Relaxed structures: amorphous Sb21Ge13Ag5Se61

A learned potential made each cell by melting and quenching, and DFT then relaxed it at 0 K.

A cell of the glass, with its volume free (5 Ag, 13 Ge, 21 Sb and 61 Se atoms), relaxed in r2SCAN+rVV10:
100
Lattice="14.2529 0 0 0 14.2529 0 0 0 14.2529" pbc="T T T"
Se 0.056 2.222 0.215
Ge 9.981 5.433 0.277
Se 4.788 13.937 0.281
Se 12.31 4.989 0.391
Se 9.081 7.572 0.679
Se 2.703 10.682 0.942
Sb 10.129 1.71 1.056
Se 11.482 10.227 1.126
Se 3.757 3.075 1.203
Se 0.157 8.035 1.178
Sb 4.547 8.73 1.187
Se 14.081 12.674 1.557
Sb 6.56 3.808 1.825
Se 6.797 10.195 1.884
Sb 11.5 12.655 1.989
Ge 14.172 0.762 2.085
Se 8.314 0.383 2.173
Ge 13.156 6.302 2.245
Ag 3.132 13.017 2.272
Se 9.316 4.402 2.379
Sb 2.834 5.378 2.559
Se 5.984 6.183 2.766
Sb 1.295 9.738 2.948
Se 12.125 1.288 3.138
Sb 8.643 6.863 3.183
Se 0.355 4.719 3.251
Se 1.788 0.823 3.484
Se 3.413 8.246 3.525
Se 11.576 7.169 3.717
Ge 6.504 11.297 3.957
Se 5.067 13.138 4.054
Se 6.401 2.679 4.26
Se 8.596 12.176 4.749
Ag 8.048 0.598 4.912
Ag 0.579 13.257 4.998
Se 12.361 12.276 5.142
Se 3.068 4.548 5.342
Se 2.386 11.399 5.414
Se 6.043 9.662 5.616
Se 9.301 4.777 5.693
Se 13.848 8.769 5.717
Se 9.959 9.077 5.774
Ge 5.218 3.736 6.04
Sb 1.32 2.641 6.082
Se 10.222 1.467 6.362
Ag 4.579 12.386 6.483
Se 2.983 0.744 6.651
Sb 11.08 6.354 6.752
Ge 11.58 13.817 6.826
Se 5.913 5.866 6.946
Ge 1.319 9.924 6.935
Sb 12.024 10.306 6.929
Sb 8.163 10.663 6.86
Se 12.647 4.201 7.099
Se 2.745 8.052 7.332
Se 6.408 14.16 7.251
Se 13.704 0.311 7.542
Ge 8.029 5.106 7.687
Sb 4.898 1.925 8.057
Se 10.351 12.463 8.302
Sb 0.087 5.613 8.488
Se 1.665 3.498 8.581
Sb 9.026 0.854 8.69
Se 0.256 10.992 8.787
Se 9.438 6.515 8.909
Se 4.081 11.464 8.857
Se 7.556 3.146 8.978
Ge 3.979 9.053 9.065
Se 6.237 8.448 9.218
Sb 13.16 2.188 9.449
Sb 1.891 13.022 9.634
Sb 6.887 10.86 10.284
Se 10.839 1.48 10.452
Se 12.824 5.122 10.548
Se 4.6 0.179 10.795
Se 0.875 8.453 11.026
Se 8.923 9.433 11.11
Se 14.228 0.385 11.177
Se 3.233 8.229 11.173
Se 12.127 11.676 11.304
Se 8.23 13.37 11.507
Se 2.048 3.515 11.842
Ag 5.895 2.06 11.949
Se 5.285 4.654 11.874
Se 2.058 11.974 12.04
Sb 8.92 4.482 12.247
Se 12.058 8.115 12.231
Ge 10.193 12.385 12.395
Sb 14.073 6.484 12.455
Se 5.508 10.658 12.501
Ge 3.337 13.896 12.677
Ge 1.492 1.373 12.77
Se 6.875 5.907 13.169
Se 8.141 2.295 13.289
Sb 13.173 10.197 13.327
Se 9.256 10.327 13.26
Ge 3.539 4.381 13.479
Sb 6.974 12.288 13.857
Se 11.34 13.976 13.884
Se 2.714 6.436 14.245

A cell of the glass, with its volume free (5 Ag, 13 Ge, 21 Sb and 61 Se atoms), relaxed in r2SCAN+rVV10:
100
Lattice="14.321 0 0 0 14.321 0 0 0 14.321" pbc="T T T"
Se 9.781 5.036 0.239
Se 11.345 8.159 0.346
Se 9.191 0.99 0.53
Se 9.661 11.663 0.829
Se 4.46 2.627 1.3
Se 5.726 13.595 1.314
Se 1.749 13.825 1.277
Ge 10.084 3.014 1.424
Sb 9.264 9.134 1.498
Se 12.434 2.737 1.595
Se 13.524 10.819 1.656
Se 6.58 6.159 1.961
Se 14.09 6.288 2.02
Sb 2.062 4.903 2.223
Se 6.313 9.998 2.34
Ge 11.379 11.615 2.445
Ge 9.099 6.025 2.479
Sb 3.792 0.452 2.725
Se 2.423 10.147 2.818
Ag 6.434 3.705 2.977
Se 11.717 13.855 3.015
Ag 13.196 8.568 3.112
Sb 0.85 12.201 3.162
Se 9.125 3.647 3.5
Se 1.555 2.714 3.618
Se 10.617 9.713 3.703
Sb 5.87 7.826 3.803
Se 5.829 11.538 4.064
Se 2.869 6.091 4.391
Se 7.989 0.204 4.924
Se 5.136 2.562 4.883
Sb 3.674 10.391 5.059
Se 8.028 7.809 5.258
Sb 10.691 0.294 5.414
Se 13.846 10.23 5.415
Se 12.246 6.801 5.47
Sb 2.937 3.771 5.601
Se 3.047 12.815 5.72
Se 13.635 14.204 6.021
Se 13.575 3.424 6.175
Se 10.392 12.193 6.292
Sb 7.369 2.151 6.531
Ge 13.249 8.454 6.854
Se 9.806 4.476 7.068
Ge 12.148 5.07 7.134
Ge 6.887 8.159 7.318
Sb 12.743 11.851 7.329
Se 4.95 6.791 7.481
Se 1.067 7.745 7.606
Se 6.222 10.425 7.624
Se 1.724 11.891 7.585
Se 2.495 1.297 7.78
Sb 14.062 1.513 7.967
Se 5.918 0.781 8.163
Se 9.575 1.26 8.209
Sb 8.015 13.497 8.234
Se 11.682 9.319 8.354
Sb 5.88 4.572 8.531
Ge 8.471 5.402 8.85
Se 8.494 7.767 8.994
Se 2.091 4.705 9.072
Sb 4.034 10.176 9.082
Ge 2.552 13.591 9.059
Se 12.438 5.538 9.404
Sb 0.476 6.576 9.825
Se 11.916 13.273 9.879
Se 0.601 10.599 9.978
Se 4.484 12.558 10.056
Ag 10.002 2.164 10.634
Ag 12.713 8.92 10.732
Se 1.363 3.275 10.774
Se 8.178 13.418 10.849
Ge 13.901 12.477 10.935
Se 1.166 14.234 10.903
Se 9.339 4.708 10.993
Se 5.361 4.962 10.991
Se 5.035 8.635 11.013
Sb 7.835 10.816 11.015
Se 10.347 10.494 11.671
Se 12.198 1.623 11.935
Sb 1.998 8.785 11.903
Se 4.218 0.99 12.239
Ge 10.474 7.963 12.367
Sb 10.968 13.206 12.389
Sb 3.049 3.424 12.738
Sb 7.435 5.301 12.73
Se 12.98 5.261 12.763
Se 7.981 7.864 12.843
Se 13.932 8.808 13.117
Ag 2.674 13.242 13.073
Se 13.316 12.29 13.178
Se 7.681 1.848 13.279
Se 6.717 11.456 13.27
Se 2.48 6.565 13.507
Sb 5.213 9.386 13.535
Ge 13.117 3.028 13.627
Se 2.856 10.619 13.574
Ge 0.144 6.638 14
Ge 5.592 1.087 14.167
Se 1.061 2.471 14.216

A cell of the glass, with its volume free (5 Ag, 13 Ge, 21 Sb and 61 Se atoms), relaxed in r2SCAN+rVV10:
100
Lattice="14.2942 0 0 0 14.2942 0 0 0 14.2942" pbc="T T T"
Sb 3.141 10.676 0.088
Sb 0.474 3.759 0.191
Se 8.554 3.427 0.387
Se 12.209 4.254 0.376
Se 10.174 10.943 0.357
Se 8.075 7.257 0.739
Se 6.199 11.281 0.905
Se 11.611 7.507 1.044
Se 5.024 1.136 1.147
Ag 5.858 8.539 1.43
Se 0.246 1.134 1.633
Sb 2.241 13.764 1.906
Se 5.78 4.807 1.977
Sb 6.834 13.73 2.033
Se 0.169 8.273 2.718
Se 11.419 13.762 2.663
Sb 11.697 9.674 2.809
Se 0.367 12.099 3.027
Ge 5.434 2.647 3.185
Se 13.662 4.676 3.292
Se 9.009 9.766 3.347
Se 2.919 5.983 3.425
Se 3.59 9.928 3.425
Se 7.822 2.013 3.559
Se 9.311 5.683 3.661
Sb 1.02 2.605 3.91
Ge 6.911 5.658 3.886
Ge 1.287 10.039 3.886
Se 6.31 7.997 4.025
Sb 11.342 1.679 4.106
Se 3.11 0.307 4.304
Se 11.594 12.198 4.397
Ge 3.997 7.796 4.497
Sb 0.638 6.479 4.637
Sb 8.737 12.173 4.698
Se 11.864 8.423 5.102
Se 6.187 11.563 5.319
Se 13.612 1.391 5.445
Ag 4.596 2.53 5.668
Se 9.964 4.61 5.662
Sb 9.375 8.618 5.769
Sb 0.063 12.559 5.833
Se 2.696 12.918 5.879
Se 6.216 4.838 5.957
Se 10.039 0.638 6.087
Sb 8.001 2.71 6.137
Se 0.691 10.026 6.146
Se 2.348 3.695 6.236
Se 3.34 7.376 6.725
Se 9.5 11.018 6.937
Se 5.818 0.777 7.231
Sb 12.125 6.299 7.575
Ge 11.72 13.617 7.69
Sb 6.507 11.488 7.874
Se 6.72 8.871 8.318
Ge 4.358 8.812 8.353
Se 3.846 11.102 8.353
Ge 2.32 3.012 8.47
Se 10.477 8.128 8.612
Se 13.256 11.362 8.666
Se 14.084 7.599 8.785
Se 12.861 1.141 9.026
Se 0.843 4.744 9.076
Se 2.32 0.789 9.242
Ge 5.874 1.986 9.228
Se 11.355 4.492 9.285
Ge 12.489 9.235 9.322
Se 7.894 3.243 9.404
Se 9.88 13.416 9.434
Se 4.346 3.822 9.494
Sb 6.792 5.513 10.163
Se 3.522 7.506 10.165
Ge 11.391 0.45 10.693
Sb 0.248 12.956 10.927
Se 5.707 0.587 11.181
Ag 10.501 11.44 11.24
Ge 0.001 4.669 11.279
Se 12.066 5.462 11.271
Se 8.998 6.195 11.467
Sb 0.694 10.159 11.524
Sb 3.152 1.475 11.647
Se 10.116 2.159 11.714
Se 12.34 9.53 11.688
Se 7.944 10.778 11.652
Sb 5.094 8.691 11.927
Se 3.811 10.992 11.875
Se 0.166 2.466 12.194
Se 12.414 13.382 12.399
Se 5.798 4.921 12.568
Se 2.1 13.684 12.823
Se 1.119 6.01 12.888
Ag 6.859 2.071 13.046
Ge 7.951 5.465 13.447
Sb 9.983 8.545 13.598
Ge 8.07 11.67 13.754
Ag 13.808 7.779 13.948
Se 0.509 10.383 14.119
Sb 10.836 2.117 14.177
Se 3.79 8.119 14.155
Se 8.291 14.03 14.171

A cell of the glass, with its volume free (5 Ag, 13 Ge, 21 Sb and 61 Se atoms), relaxed in r2SCAN+rVV10:
100
Lattice="14.2548 0 0 0 14.2548 0 0 0 14.2548" pbc="T T T"
Se 4.602 5.111 0.205
Se 6.193 10.441 0.538
Sb 1.835 5.105 0.592
Se 12.705 4.808 0.703
Se 7.682 1.959 0.918
Sb 7.409 13.554 1.001
Se 2.73 8.177 1.057
Se 13.185 8.883 1.05
Se 7.688 8.779 1.32
Se 13.204 13.63 1.416
Sb 10.822 3.273 1.732
Se 8.827 5.054 1.667
Se 5.068 13.707 2.218
Ag 5.742 6.019 2.311
Sb 12.172 6.827 2.377
Ge 0.854 8.64 2.472
Sb 4.583 11.094 2.554
Se 9.761 11.438 2.734
Se 9.27 13.737 2.813
Se 0.18 2.463 3.033
Sb 12.961 11.53 3.115
Sb 0.983 14.216 3.157
Se 1.172 10.627 3.677
Se 0.184 6.774 3.767
Se 4.643 7.914 3.773
Se 3.495 4.225 3.895
Se 10.927 4.118 4.213
Ag 4.72 1.673 4.378
Se 7.282 1.764 4.421
Se 8.568 8.313 4.618
Se 6.923 5.363 4.707
Se 6.103 11.217 4.713
Ge 1.683 3.01 4.824
Se 13.609 13.306 4.967
Ge 6.241 8.89 5.147
Se 11.71 9.601 5.091
Sb 9.365 10.841 5.252
Se 2.528 0.958 5.561
Sb 12.533 2.531 5.581
Se 7.229 14.203 5.932
Sb 4.662 5.59 5.982
Se 0.182 4.2 6.277
Sb 7.694 3.49 6.403
Se 11.191 6.538 6.366
Se 9.519 13.869 6.584
Se 1.324 9.275 6.911
Ge 8.941 7.629 7.059
Se 6.341 8.175 7.39
Se 5.372 3.537 7.488
Ge 12.04 9.632 7.495
Ge 0.858 11.689 7.693
Se 11.249 2.893 7.953
Se 12.702 11.828 8.004
Sb 13.765 7.691 8.134
Se 4.3 0.043 8.305
Ge 10.888 5.216 8.292
Se 9.76 9.544 8.34
Se 6.893 11.881 8.32
Se 0.216 0.739 8.588
Se 8.563 5.749 8.588
Ge 8.639 13.376 8.81
Se 2.507 6.644 8.947
Sb 3.16 9.15 9.043
Se 8.072 1.383 9.387
Sb 14.179 3.194 9.502
Ge 2.431 0.87 9.551
Se 2.543 3.239 9.661
Sb 4.811 12.427 9.992
Se 1.205 10.671 10.142
Se 11.953 6.187 10.191
Se 10.133 12.312 10.212
Ag 9.827 7.734 10.488
Se 13.85 8.963 10.462
Se 6.033 6.228 10.552
Sb 11.892 0.342 10.918
Sb 3.467 5.969 11.308
Ge 7.026 1.149 11.495
Se 2.751 13.854 11.488
Se 5.271 2.693 11.613
Se 7.978 9.136 11.764
Se 13.55 2.303 11.913
Se 3.672 8.601 11.863
Se 13.139 12.528 11.868
Se 9.347 4.061 12.08
Se 6.363 13.202 12.099
Ag 12.018 4.372 12.252
Ag 8.899 12.62 12.573
Se 0.809 6.157 12.705
Sb 6.485 7.255 12.857
Ge 8.746 1.924 13.037
Sb 1.353 8.966 13.195
Se 10.654 0.568 13.306
Sb 0.684 13.559 13.447
Se 10.663 7.312 13.645
Se 2.016 2.741 13.684
Ge 8.743 5.816 13.65
Ge 9.308 9.27 13.762
Se 10.606 11.114 13.843
Sb 4.526 2.468 14.126
Se 2.114 11.527 14.143

A cell of the glass, with its volume free (5 Ag, 13 Ge, 21 Sb and 61 Se atoms), relaxed in r2SCAN+rVV10:
100
Lattice="14.2272 0 0 0 14.2272 0 0 0 14.2272" pbc="T T T"
Sb 13.576 0.641 0.071
Se 11.321 4.404 0.052
Se 3.163 0.051 0.548
Se 4.251 3.79 0.474
Se 5.798 9.188 0.484
Se 1.684 9.759 0.592
Se 9.675 12.471 0.648
Se 10.494 8.547 0.665
Se 0.568 3.708 0.892
Se 8.036 5.432 1.101
Ge 5.642 5.588 1.147
Sb 7.269 13.538 1.163
Sb 3.883 10.874 1.429
Se 11.499 1.334 1.603
Ag 4.932 1.392 1.761
Se 2.162 6.758 1.866
Ge 10.96 13.381 2.409
Sb 13.852 6.353 2.62
Sb 2.914 4.37 2.742
Sb 9 8.099 2.748
Se 6.752 11.488 2.713
Se 12.975 12.271 3.019
Se 6.849 1.509 3.422
Se 5.239 5.791 3.426
Sb 13.004 3.31 3.453
Se 13.707 8.786 3.647
Se 0.559 1.402 3.706
Se 10.323 10.131 3.678
Se 3.669 9.58 3.774
Se 10.762 6.554 3.969
Sb 9.51 4.236 4.097
Se 3.72 13.342 4.346
Se 9.822 13.796 4.464
Se 0.4 4.985 4.747
Ge 1.457 9.337 4.814
Sb 8.448 11.572 4.818
Ge 5.459 0.586 5.067
Ge 5.102 11.389 5.25
Se 11.381 3.124 5.601
Sb 12.668 12.548 5.585
Se 14.175 0.738 5.87
Se 2.46 7.407 5.886
Ag 12.409 7.831 5.874
Se 6.733 7.869 6.041
Se 0.834 11.334 5.966
Se 4.464 2.496 6.098
Sb 7.688 5.214 6.316
Se 11.132 10.131 6.382
Ag 2.223 13.846 6.459
Se 6.556 13.504 6.731
Ag 12.552 5.069 6.902
Se 8.256 2.426 7.064
Se 3.839 10.677 7.328
Ag 4.615 8.126 7.618
Se 9.534 6.343 7.786
Ge 1.392 6.6 7.899
Se 10.574 13.776 7.887
Se 1.923 4.277 8
Ge 7.977 8.148 8.037
Se 13.376 7.124 8.225
Sb 5.851 2.096 8.256
Se 8.373 10.473 8.311
Se 11.924 10.17 8.743
Se 3.247 0.24 8.785
Se 13.035 2.566 8.757
Ge 9.544 1.443 8.851
Se 5.707 4.69 8.85
Sb 4.846 12.366 8.958
Se 14.089 13.115 8.998
Sb 0.601 10.551 9.163
Se 10.924 3.286 9.534
Se 2.877 7.433 9.595
Sb 11.714 12.531 9.933
Sb 3.398 4.838 10.077
Se 6.848 7.727 10.133
Se 8.189 0.328 10.451
Sb 6.983 10.312 10.541
Se 3.063 11.176 10.672
Ge 13.803 2.64 11.047
Sb 2.193 13.775 11.128
Se 13.815 5.06 11.346
Se 10.607 7.058 11.325
Se 8.174 4.307 11.402
Se 13.73 10.058 11.5
Se 1.798 2.348 11.615
Se 5.102 2.131 11.904
Ge 7.436 2.062 11.911
Se 9.052 10.494 12.108
Se 12.22 1.302 12.158
Ge 4.345 14.171 12.743
Ge 12.12 6.021 12.756
Se 6.261 12.753 12.93
Sb 8.802 8.078 12.991
Sb 0.919 11.556 13.08
Ge 9.062 4.088 13.608
Sb 1.407 5.652 13.619
Se 4.894 7.235 13.786
Se 8.629 1.786 13.946
Se 13.666 7.426 13.89
Se 12.833 12.37 13.959

A cell of the glass, with its volume free (5 Ag, 13 Ge, 21 Sb and 61 Se atoms), relaxed in r2SCAN+rVV10:
100
Lattice="14.2709 0 0 0 14.2709 0 0 0 14.2709" pbc="T T T"
Se 5.047 11.6 0.066
Ag 9.604 11.657 0.109
Se 1.134 13.273 0.134
Ge 0.724 5.209 0.296
Se 0.883 7.561 0.417
Sb 6.474 8.88 0.422
Se 4.478 0.933 0.715
Se 2.559 3.898 0.798
Se 8.048 13.569 0.988
Se 9.506 3.663 1.837
Se 13.132 4.99 1.785
Se 12.152 0.59 2.028
Se 2.596 10.25 2.091
Se 5.632 5.009 2.215
Sb 2.727 7.609 2.288
Se 13.077 10.811 2.437
Sb 8.156 5.673 2.75
Sb 9.402 9.753 2.815
Se 1.915 13.76 2.833
Se 10.959 7.707 3.23
Ge 0.91 11.559 3.226
Sb 11.664 2.749 3.295
Se 6.005 11.709 3.348
Sb 4.604 2.872 3.441
Ag 14.246 1.251 3.487
Sb 11.108 12.089 3.693
Ge 0.071 5.176 3.848
Se 6.876 1.643 3.962
Se 1.387 3.326 4.302
Se 0.988 7.353 4.275
Se 4.96 8.092 4.556
Sb 4.144 10.593 4.947
Se 3.302 13.983 4.854
Se 8.372 9.338 5.122
Se 8.202 5.188 5.341
Ge 7.244 11.408 5.327
Se 10.563 1.576 5.376
Se 12.629 5.188 5.53
Sb 12.11 7.848 5.625
Se 0.734 11.278 5.557
Ge 6.963 3.198 5.724
Se 8.75 13.216 5.823
Se 4.676 3.84 5.904
Se 11.633 10.811 5.915
Se 13.863 0.394 6.259
Ge 1.571 13.376 6.334
Sb 3.536 6.965 6.451
Sb 10.344 3.576 6.942
Se 5.616 11.278 6.989
Se 10.158 7.111 7.159
Ge 10.015 11.859 7.338
Sb 0.287 2.668 7.405
Se 2.614 9.22 7.501
Se 7.978 2.346 7.701
Se 5.384 7.024 8.363
Se 13.335 9.628 8.392
Se 2.469 12.622 8.382
Se 8.45 10.6 8.53
Se 5.042 1.063 8.551
Se 12.32 2.885 8.709
Se 11.501 13.074 8.787
Se 1.115 6.138 8.894
Sb 10.099 8.684 9.239
Ge 3.931 8.61 9.401
Ge 3.033 0.35 9.555
Sb 5.596 3.397 9.641
Se 1.02 1.646 9.775
Ge 13.817 7.717 9.808
Ge 12.581 11.311 9.978
Se 8.116 7.341 10.228
Se 11.843 6.402 10.258
Se 8.203 0.131 10.463
Se 4.978 10.461 10.47
Se 9.657 3.809 10.638
Ag 1.673 4.055 10.744
Ge 7.695 2.426 11.014
Ag 11.762 1.932 11.14
Sb 2.629 6.916 11.057
Se 0.1 12.38 11.065
Se 11.268 10.183 11.645
Se 3.427 13.7 11.708
Se 4.064 3.444 11.755
Se 0.58 8.438 11.767
Se 10.114 14.218 11.849
Ge 8.903 7.733 12.439
Se 13.982 4.519 12.48
Sb 3.428 10.565 12.58
Sb 11.419 6.707 12.809
Se 10.051 4.454 12.937
Se 8.036 9.972 12.931
Se 13.302 2.356 13.195
Sb 13.158 13.411 13.162
Sb 2.4 1.341 13.416
Se 7.353 2.44 13.378
Sb 6.062 13.875 13.364
Se 4.232 8.173 13.506
Ag 5.087 4.559 13.918
Se 7.474 6.487 13.908
Se 12.092 10.968 13.85
Sb 9.547 1.198 14.211
